Relaxed point defects in NbTi2Tc3 (Cmmm)

Each is one defect in a periodic cell, named by the atoms that it adds and removes. Nearby atoms may have rearranged, and its site needn't be the most stable one. Unless it was free, the lattice is the bulk crystal's, which may come from another functional.

One Ti vacancy (Nb9Tc27Ti17), relaxed in r2SCAN:
53
Lattice="-6.6235 -6.6115 0 6.6235 -6.6115 0 0 0 9.371" pbc="T T T"
Tc 0 -8.859 0.002
Nb -2.157 -6.603 0.033
Nb 2.157 -6.603 0.033
Ti -4.398 -4.402 0
Ti 0 -4.361 0.002
Ti 4.398 -4.402 0
Nb 0 0.001 0.005
Tc -2.149 -8.802 1.537
Tc 2.149 -8.802 1.537
Tc 0 -10.994 1.558
Tc -4.397 -6.614 1.566
Tc 4.397 -6.614 1.566
Tc -2.214 -4.397 1.564
Tc 2.214 -4.397 1.564
Tc 0 -2.217 1.567
Ti -2.203 -10.997 3.137
Ti 2.203 -10.997 3.137
Ti 0 -8.825 3.116
Nb -2.18 -6.602 3.115
Nb 2.18 -6.602 3.115
Ti 0 -4.381 3.114
Ti -2.21 -2.225 3.133
Ti 2.21 -2.225 3.133
Nb 0 -0.005 3.125
Tc 0 -11.024 4.697
Tc -2.199 -8.811 4.674
Tc 2.199 -8.811 4.674
Tc -4.405 -6.611 4.686
Tc 0 -6.607 4.696
Tc 4.405 -6.611 4.686
Tc -2.198 -4.401 4.679
Tc 2.198 -4.401 4.679
Tc 0 -2.199 4.686
Ti 0 -8.848 6.229
Ti 0 -4.362 6.244
Ti -2.214 -2.23 6.247
Ti 2.214 -2.23 6.247
Nb 0 -0.007 6.246
Ti -2.208 -10.989 6.253
Ti 2.208 -10.989 6.253
Nb -2.214 -6.605 6.256
Nb 2.214 -6.605 6.256
Tc 0 -10.973 7.845
Tc -2.186 -8.815 7.827
Tc 2.186 -8.815 7.827
Tc -4.407 -6.605 7.816
Tc 0 -6.642 7.846
Tc 4.407 -6.605 7.816
Tc -2.198 -4.406 7.82
Tc 2.198 -4.406 7.82
Tc 0 -2.198 7.808
Ti -2.216 -2.213 9.364
Ti 2.216 -2.213 9.364

One Nb vacancy (Nb8Tc27Ti18), relaxed in r2SCAN:
53
Lattice="-6.6235 -6.6115 0 6.6235 -6.6115 0 0 0 9.371" pbc="T T T"
Ti 2.199 -11.023 0.02
Nb -2.222 -6.611 0.017
Nb 2.218 -6.611 0.003
Ti 2.199 -2.199 0.02
Tc 0.017 -11.065 1.528
Tc 0.017 -2.157 1.528
Tc -2.201 -8.821 1.563
Tc 2.212 -8.834 1.563
Tc -0.007 -6.611 1.568
Tc 4.45 -6.611 1.552
Tc -2.201 -4.402 1.563
Tc 2.212 -4.388 1.563
Ti -2.191 -11.01 3.131
Ti 2.218 -10.975 3.134
Ti 0 -8.83 3.13
Nb -6.559 -6.611 3.069
Nb -2.249 -6.611 3.098
Nb 2.213 -6.611 3.12
Ti 0 -4.392 3.13
Ti -2.191 -2.213 3.131
Ti 2.218 -2.248 3.134
Tc 0.017 -11.02 4.672
Tc -2.209 -8.813 4.679
Tc 2.215 -8.808 4.688
Tc -4.412 -6.611 4.698
Tc -0.012 -6.611 4.682
Tc 4.443 -6.611 4.687
Tc -2.209 -4.409 4.679
Tc 2.215 -4.415 4.688
Tc 0.017 -2.203 4.672
Ti 0 -8.839 6.248
Nb -6.614 -6.611 6.24
Nb -2.203 -6.611 6.247
Nb 2.212 -6.611 6.245
Ti 0 -4.384 6.248
Ti -2.192 -10.996 6.252
Ti 2.212 -10.976 6.261
Ti -2.192 -2.227 6.252
Ti 2.212 -2.247 6.261
Tc 0.012 -11.031 7.83
Tc -2.215 -8.811 7.822
Tc 2.219 -8.809 7.812
Tc -0.006 -6.611 7.812
Tc 4.479 -6.611 7.846
Tc -2.215 -4.412 7.822
Tc 2.219 -4.414 7.812
Tc 0.012 -2.191 7.83
Tc -4.451 -6.611 7.861
Ti -2.205 -10.994 9.369
Ti 0.01 -8.841 9.364
Tc -6.615 -6.611 9.367
Ti 0.01 -4.382 9.364
Ti -2.205 -2.229 9.369

One Tc vacancy (Nb9Tc26Ti18), relaxed in r2SCAN:
53
Lattice="-6.6235 -6.6115 0 6.6235 -6.6115 0 0 0 9.371" pbc="T T T"
Ti 2.208 -10.99 0.003
Nb -6.588 -6.611 0.021
Nb -2.244 -6.611 0.021
Nb 2.208 -6.611 0.002
Ti 2.208 -2.233 0.003
Tc 0.005 -11.018 1.562
Tc -2.213 -8.816 1.562
Tc 2.208 -8.832 1.562
Tc -0.015 -6.611 1.562
Tc 4.431 -6.611 1.562
Tc -2.213 -4.407 1.562
Tc 2.208 -4.391 1.562
Tc 0.005 -2.205 1.562
Ti -2.205 -11.001 3.131
Ti 2.208 -10.99 3.121
Ti -0.002 -8.833 3.131
Nb -6.588 -6.611 3.102
Nb -2.244 -6.611 3.102
Nb 2.208 -6.611 3.121
Ti -0.002 -4.39 3.131
Ti -2.205 -2.222 3.131
Ti 2.208 -2.233 3.121
Tc 0.01 -11.019 4.676
Tc -2.217 -8.816 4.676
Tc 2.208 -8.813 4.686
Tc -4.416 -6.611 4.685
Tc -0.015 -6.611 4.681
Tc 4.43 -6.611 4.681
Tc -2.217 -4.407 4.676
Tc 2.208 -4.41 4.686
Tc 0.01 -2.204 4.676
Ti -2.203 -10.993 6.247
Ti 2.208 -10.977 6.247
Ti -0.005 -8.841 6.247
Nb -2.205 -6.611 6.247
Nb 2.208 -6.611 6.247
Nb 6.621 -6.611 6.247
Ti -0.005 -4.382 6.247
Ti -2.203 -2.23 6.247
Ti 2.208 -2.245 6.247
Tc 0.01 -11.019 7.819
Tc -2.217 -8.816 7.819
Tc 2.208 -8.813 7.809
Tc -4.416 -6.611 7.81
Tc -0.015 -6.611 7.814
Tc 4.43 -6.611 7.814
Tc -2.217 -4.407 7.819
Tc 2.208 -4.41 7.809
Tc 0.01 -2.204 7.819
Ti -2.205 -11.001 9.364
Ti -0.002 -8.833 9.364
Ti -0.002 -4.39 9.364
Ti -2.205 -2.222 9.364
